Relaxed structures from a DFT study of Al(CH3)3Cl adsorbed on Mo(110)

They can include metastable forms and reference structures, such as a clean host or a free molecule. Learned potentials proposed many of the starting structures, and made any amorphous part.

A slab (AlC3ClH9Mo64), relaxed in rev-vdW-DF2 with the first 32 atoms held:
78
Lattice="10.9074 0 0 -3.6358 10.2836 0 0 0 25" pbc="T T F"
Mo 0 0 6
Mo 2.727 0 6
Mo 5.454 0 6
Mo 8.181 0 6
Mo -0.909 2.571 6
Mo 1.818 2.571 6
Mo 4.545 2.571 6
Mo 7.272 2.571 6
Mo -1.818 5.142 6
Mo 0.909 5.142 6
Mo 3.636 5.142 6
Mo 6.363 5.142 6
Mo -2.727 7.713 6
Mo 0 7.713 6
Mo 2.727 7.713 6
Mo 5.454 7.713 6
Mo 0.909 1.285 8.226
Mo 3.636 1.285 8.226
Mo 6.363 1.285 8.226
Mo 9.089 1.285 8.226
Mo 0 3.856 8.226
Mo 2.727 3.856 8.226
Mo 5.454 3.856 8.226
Mo 8.181 3.856 8.226
Mo -0.909 6.427 8.226
Mo 1.818 6.427 8.226
Mo 4.545 6.427 8.226
Mo 7.272 6.427 8.226
Mo -1.818 8.998 8.226
Mo 0.909 8.998 8.226
Mo 3.636 8.998 8.226
Mo 6.363 8.998 8.226
Mo 1.821 2.595 10.43
Mo 3.632 5.146 10.448
Mo 6.365 5.118 10.441
Mo 0.902 5.152 10.448
Mo 2.719 0.013 10.474
Mo 7.275 2.55 10.451
Mo -0.909 2.577 10.457
Mo 4.538 2.567 10.468
Mo 9.079 5.145 10.459
Mo -2.718 7.736 10.5
Mo -0.014 7.72 10.487
Mo 2.736 7.714 10.454
Mo 5.461 7.701 10.459
Mo -3.623 10.276 10.465
Mo 1.817 10.279 10.471
Mo 4.558 10.276 10.471
Mo 5.405 3.826 12.546
Mo 0.902 1.289 12.593
Mo 3.643 1.283 12.598
Mo 6.363 1.286 12.613
Mo 9.026 1.337 12.591
Mo 0.007 3.876 12.593
Mo 2.708 3.867 12.599
Mo 7.205 6.294 12.609
Mo -0.816 6.418 12.626
Mo 1.877 6.432 12.598
Mo 4.515 6.455 12.614
Mo 0.931 9.039 12.577
Mo 3.669 9.003 12.611
Mo 8.22 3.844 12.655
Mo 6.385 9.025 12.707
Mo -1.848 9.023 12.766
C -3.129 10.2 14.423
H 0.546 1.063 14.574
H 7.975 4.024 14.608
C 7.552 5.107 14.653
H 6.7 9.982 14.714
Al 7.342 7.439 14.865
Cl -1.094 7.642 14.897
H 6.599 4.911 15.177
H -2.526 9.87 15.286
H 8.276 5.456 15.424
C 6.841 7.669 16.746
H 5.833 7.257 16.91
H 6.815 8.729 17.038
H 7.538 7.151 17.422

A slab (AlC3ClH9Mo64), relaxed in rev-vdW-DF2 with the first 32 atoms held:
78
Lattice="10.9074 0 0 -3.6358 10.2836 0 0 0 25" pbc="T T F"
Mo 0 0 6
Mo 2.727 0 6
Mo 5.454 0 6
Mo 8.181 0 6
Mo -0.909 2.571 6
Mo 1.818 2.571 6
Mo 4.545 2.571 6
Mo 7.272 2.571 6
Mo -1.818 5.142 6
Mo 0.909 5.142 6
Mo 3.636 5.142 6
Mo 6.363 5.142 6
Mo -2.727 7.713 6
Mo 0 7.713 6
Mo 2.727 7.713 6
Mo 5.454 7.713 6
Mo 0.909 1.285 8.226
Mo 3.636 1.285 8.226
Mo 6.363 1.285 8.226
Mo 9.089 1.285 8.226
Mo 0 3.856 8.226
Mo 2.727 3.856 8.226
Mo 5.454 3.856 8.226
Mo 8.181 3.856 8.226
Mo -0.909 6.427 8.226
Mo 1.818 6.427 8.226
Mo 4.545 6.427 8.226
Mo 7.272 6.427 8.226
Mo -1.818 8.998 8.226
Mo 0.909 8.998 8.226
Mo 3.636 8.998 8.226
Mo 6.363 8.998 8.226
Mo 2.734 0.016 10.447
Mo 6.35 5.129 10.446
Mo 5.454 -0.001 10.462
Mo -0.909 2.573 10.46
Mo 1.817 2.566 10.468
Mo 4.546 2.57 10.467
Mo 7.272 2.571 10.462
Mo 0.91 5.141 10.461
Mo 3.64 5.144 10.468
Mo 9.085 5.149 10.47
Mo -0.008 7.714 10.47
Mo 2.725 7.712 10.46
Mo 5.456 7.71 10.466
Mo 8.17 7.72 10.462
Mo -3.632 10.282 10.466
Mo 4.555 10.277 10.465
Mo 0.922 1.276 12.6
Mo 3.635 1.282 12.606
Mo 6.352 1.292 12.597
Mo 9.094 1.307 12.59
Mo 8.187 3.847 12.592
Mo -0.007 3.864 12.604
Mo 2.729 3.855 12.602
Mo 5.456 3.858 12.606
Mo -0.869 6.399 12.641
Mo 1.808 6.431 12.604
Mo 4.557 6.417 12.599
Mo 7.271 6.458 12.592
Mo -1.848 8.987 12.594
Mo 0.92 8.995 12.593
Mo 3.617 8.987 12.591
Mo 6.293 9.047 12.701
C -2.113 7.276 14.396
H 7.776 6.83 14.63
H -2.042 8.382 14.638
H -1.35 6.736 15.001
Cl 6.119 9.17 15.321
H 6.31 5.842 16.45
Al 7.663 8.031 16.501
H -1.598 10.009 16.555
C 6.942 6.356 17.191
C -1.907 9.226 17.266
H 7.744 5.663 17.491
H -1.005 8.677 17.579
H 6.319 6.541 18.081
H -2.308 9.734 18.158

A slab (AlC3ClH9Mo64), relaxed in rev-vdW-DF2 with the first 32 atoms held:
78
Lattice="10.9074 0 0 -3.6358 10.2836 0 0 0 25" pbc="T T F"
Mo 0 0 6
Mo 2.727 0 6
Mo 5.454 0 6
Mo 8.181 0 6
Mo -0.909 2.571 6
Mo 1.818 2.571 6
Mo 4.545 2.571 6
Mo 7.272 2.571 6
Mo -1.818 5.142 6
Mo 0.909 5.142 6
Mo 3.636 5.142 6
Mo 6.363 5.142 6
Mo -2.727 7.713 6
Mo 0 7.713 6
Mo 2.727 7.713 6
Mo 5.454 7.713 6
Mo 0.909 1.285 8.226
Mo 3.636 1.285 8.226
Mo 6.363 1.285 8.226
Mo 9.089 1.285 8.226
Mo 0 3.856 8.226
Mo 2.727 3.856 8.226
Mo 5.454 3.856 8.226
Mo 8.181 3.856 8.226
Mo -0.909 6.427 8.226
Mo 1.818 6.427 8.226
Mo 4.545 6.427 8.226
Mo 7.272 6.427 8.226
Mo -1.818 8.998 8.226
Mo 0.909 8.998 8.226
Mo 3.636 8.998 8.226
Mo 6.363 8.998 8.226
Mo 4.55 2.574 10.426
Mo 6.372 5.157 10.421
Mo 2.727 7.73 10.432
Mo 8.183 7.7 10.431
Mo 4.527 10.279 10.443
Mo 2.712 0.004 10.454
Mo 5.446 0.007 10.47
Mo 10.903 0.003 10.487
Mo 1.809 2.571 10.513
Mo 7.284 2.566 10.456
Mo 9.998 2.564 10.453
Mo -1.806 5.137 10.476
Mo 0.92 5.141 10.475
Mo 3.621 5.152 10.476
Mo 0.001 7.706 10.466
Mo 5.45 7.713 10.467
Mo 6.362 1.283 12.64
Mo 9.077 1.308 12.625
Mo 5.47 3.897 12.568
Mo 8.134 3.9 12.586
Mo 1.785 6.43 12.642
Mo 4.538 6.444 12.588
Mo 7.264 6.433 12.605
Mo -0.991 6.489 12.607
Mo 1.003 8.906 12.584
Mo -1.805 9.021 12.623
Mo 3.636 9.01 12.616
Mo 6.355 8.981 12.58
Mo 3.596 1.248 12.697
Mo 0.877 1.269 12.715
Mo -0.032 3.822 12.712
Mo 2.838 3.797 12.688
C 2.177 0.26 14.363
C -0.549 2.149 14.415
H 3.275 0.58 14.587
Cl 1.543 4.83 14.56
H -1.428 9.425 14.618
H 9.348 1.694 14.682
Al 4.782 2.608 14.691
H -0.691 3.221 14.733
H 1.666 0.676 15.245
H 0.127 1.734 15.178
C 4.568 2.547 16.649
H 3.504 2.461 16.924
H 5.104 1.691 17.086
H 4.96 3.467 17.111

A slab (AlC3ClH9Mo64), relaxed in rev-vdW-DF2 with the first 32 atoms held:
78
Lattice="10.9074 0 0 -3.6358 10.2836 0 0 0 25" pbc="T T F"
Mo 0 0 6
Mo 2.727 0 6
Mo 5.454 0 6
Mo 8.181 0 6
Mo -0.909 2.571 6
Mo 1.818 2.571 6
Mo 4.545 2.571 6
Mo 7.272 2.571 6
Mo -1.818 5.142 6
Mo 0.909 5.142 6
Mo 3.636 5.142 6
Mo 6.363 5.142 6
Mo -2.727 7.713 6
Mo 0 7.713 6
Mo 2.727 7.713 6
Mo 5.454 7.713 6
Mo 0.909 1.285 8.226
Mo 3.636 1.285 8.226
Mo 6.363 1.285 8.226
Mo 9.089 1.285 8.226
Mo 0 3.856 8.226
Mo 2.727 3.856 8.226
Mo 5.454 3.856 8.226
Mo 8.181 3.856 8.226
Mo -0.909 6.427 8.226
Mo 1.818 6.427 8.226
Mo 4.545 6.427 8.226
Mo 7.272 6.427 8.226
Mo -1.818 8.998 8.226
Mo 0.909 8.998 8.226
Mo 3.636 8.998 8.226
Mo 6.363 8.998 8.226
Mo 8.178 0.012 10.464
Mo 10.904 0 10.458
Mo -0.906 2.572 10.466
Mo 1.818 2.571 10.457
Mo 4.554 2.56 10.463
Mo 7.273 2.574 10.461
Mo -1.818 5.141 10.469
Mo 0.91 5.132 10.46
Mo 3.633 5.138 10.456
Mo 6.359 5.144 10.455
Mo -2.726 7.716 10.457
Mo 0.004 7.713 10.476
Mo 2.726 7.71 10.477
Mo 5.453 7.717 10.454
Mo -0.91 10.282 10.453
Mo 1.825 10.278 10.48
Mo 0.908 1.282 12.596
Mo 3.619 1.283 12.584
Mo 9.11 1.293 12.589
Mo 0.004 3.852 12.605
Mo 2.723 3.866 12.604
Mo 5.453 3.867 12.589
Mo 8.195 3.871 12.589
Mo -0.931 6.419 12.593
Mo 1.853 6.39 12.612
Mo 4.601 6.379 12.602
Mo 7.27 6.436 12.602
Mo 3.68 8.931 12.605
Mo -1.818 8.991 12.606
Mo 0.82 9.045 12.627
Mo 6.343 8.995 12.606
Mo 6.364 1.32 12.679
Cl 2.147 8.229 14.608
H 7.17 0.666 14.686
H 5.451 1.427 14.764
C 6.386 1.163 15.318
H 6.82 2.079 15.742
H -0.342 10.168 16.229
Al 2.206 9.997 16.599
H 4.565 9.011 16.973
C 0.308 9.928 17.087
H 0.009 8.937 17.465
C 3.663 9.138 17.593
H 3.712 0.374 17.881
H 3.378 8.146 17.977
H 3.956 9.746 18.465

A slab (AlC3ClH9Mo64), relaxed in rev-vdW-DF2 with the first 32 atoms held:
78
Lattice="10.9074 0 0 -3.6358 10.2836 0 0 0 25" pbc="T T F"
Mo 0 0 6
Mo 2.727 0 6
Mo 5.454 0 6
Mo 8.181 0 6
Mo -0.909 2.571 6
Mo 1.818 2.571 6
Mo 4.545 2.571 6
Mo 7.272 2.571 6
Mo -1.818 5.142 6
Mo 0.909 5.142 6
Mo 3.636 5.142 6
Mo 6.363 5.142 6
Mo -2.727 7.713 6
Mo 0 7.713 6
Mo 2.727 7.713 6
Mo 5.454 7.713 6
Mo 0.909 1.285 8.226
Mo 3.636 1.285 8.226
Mo 6.363 1.285 8.226
Mo 9.089 1.285 8.226
Mo 0 3.856 8.226
Mo 2.727 3.856 8.226
Mo 5.454 3.856 8.226
Mo 8.181 3.856 8.226
Mo -0.909 6.427 8.226
Mo 1.818 6.427 8.226
Mo 4.545 6.427 8.226
Mo 7.272 6.427 8.226
Mo -1.818 8.998 8.226
Mo 0.909 8.998 8.226
Mo 3.636 8.998 8.226
Mo 6.363 8.998 8.226
Mo 8.176 0.001 10.449
Mo -1.802 5.148 10.445
Mo 3.655 5.141 10.45
Mo 5.45 0.002 10.459
Mo 10.896 0.001 10.467
Mo -0.908 2.578 10.495
Mo 1.819 2.577 10.475
Mo 4.533 2.573 10.452
Mo 7.277 2.572 10.469
Mo 0.921 5.137 10.464
Mo 6.368 5.132 10.463
Mo 0 7.711 10.458
Mo 2.725 7.715 10.467
Mo 5.453 7.713 10.453
Mo 8.177 7.714 10.462
Mo -0.913 10.282 10.46
Mo 3.702 1.247 12.599
Mo 6.36 1.246 12.574
Mo 0.988 1.254 12.61
Mo 2.76 3.844 12.625
Mo -0.051 3.917 12.647
Mo 5.453 3.896 12.649
Mo -0.91 6.422 12.602
Mo 1.812 6.44 12.588
Mo 4.532 6.444 12.592
Mo 7.273 6.461 12.57
Mo -1.803 9.012 12.617
Mo 0.887 8.994 12.612
Mo 3.637 8.966 12.586
Mo 6.365 8.98 12.582
Mo 9.043 1.264 12.718
Mo 8.133 3.845 12.686
H 9.128 0.02 14.598
Cl 1.308 2.955 14.573
C 6.813 3.954 14.621
H 5.67 4.109 14.654
Al 9.373 2.965 14.898
C 9.282 0.943 15.218
H 7.142 4.847 15.18
H 6.908 3.08 15.295
H 10.227 0.767 15.757
H 8.444 0.897 15.936
H -1.31 4.922 16.564
C 9.509 3.83 16.661
H -0.511 3.468 17.204
H 8.627 3.612 17.285

A slab (AlC3ClH9Mo64), relaxed in rev-vdW-DF2 with the first 32 atoms held:
78
Lattice="10.9074 0 0 -3.6358 10.2836 0 0 0 25" pbc="T T F"
Mo 0 0 6
Mo 2.727 0 6
Mo 5.454 0 6
Mo 8.181 0 6
Mo -0.909 2.571 6
Mo 1.818 2.571 6
Mo 4.545 2.571 6
Mo 7.272 2.571 6
Mo -1.818 5.142 6
Mo 0.909 5.142 6
Mo 3.636 5.142 6
Mo 6.363 5.142 6
Mo -2.727 7.713 6
Mo 0 7.713 6
Mo 2.727 7.713 6
Mo 5.454 7.713 6
Mo 0.909 1.285 8.226
Mo 3.636 1.285 8.226
Mo 6.363 1.285 8.226
Mo 9.089 1.285 8.226
Mo 0 3.856 8.226
Mo 2.727 3.856 8.226
Mo 5.454 3.856 8.226
Mo 8.181 3.856 8.226
Mo -0.909 6.427 8.226
Mo 1.818 6.427 8.226
Mo 4.545 6.427 8.226
Mo 7.272 6.427 8.226
Mo -1.818 8.998 8.226
Mo 0.909 8.998 8.226
Mo 3.636 8.998 8.226
Mo 6.363 8.998 8.226
Mo 2.746 0 10.45
Mo 8.197 0.006 10.445
Mo 3.631 5.143 10.449
Mo -0.909 2.569 10.458
Mo 1.816 2.574 10.467
Mo 4.544 2.571 10.453
Mo 7.268 2.572 10.462
Mo 0.906 5.144 10.459
Mo 6.351 5.143 10.467
Mo 9.086 5.14 10.46
Mo -2.726 7.719 10.475
Mo -0.011 7.714 10.452
Mo 2.732 7.714 10.469
Mo 5.455 7.72 10.495
Mo -3.623 10.278 10.464
Mo 1.824 10.273 10.463
Mo 0.903 1.298 12.588
Mo 3.623 1.303 12.593
Mo 6.365 1.32 12.57
Mo 9.088 1.28 12.602
Mo 2.728 3.824 12.586
Mo 5.456 3.838 12.582
Mo -0.022 3.852 12.612
Mo 8.196 3.87 12.617
Mo -0.843 6.388 12.599
Mo 1.815 6.388 12.575
Mo 7.351 6.397 12.61
Mo -1.784 8.986 12.624
Mo 0.908 9.037 12.649
Mo 6.311 9.059 12.648
Mo 4.497 6.408 12.719
Mo 3.589 8.986 12.687
H 4.579 5.161 14.593
Cl 7.672 8.099 14.572
C 2.267 9.103 14.62
H 1.123 9.255 14.654
Al 4.834 8.104 14.901
C 4.749 6.08 15.215
H 2.595 10.001 15.174
H 2.366 8.235 15.299
H 5.701 5.896 15.739
H 3.921 6.036 15.945
H 5.064 10.056 16.569
C 4.975 8.963 16.666
H 5.864 8.601 17.205
H 4.096 8.746 17.294
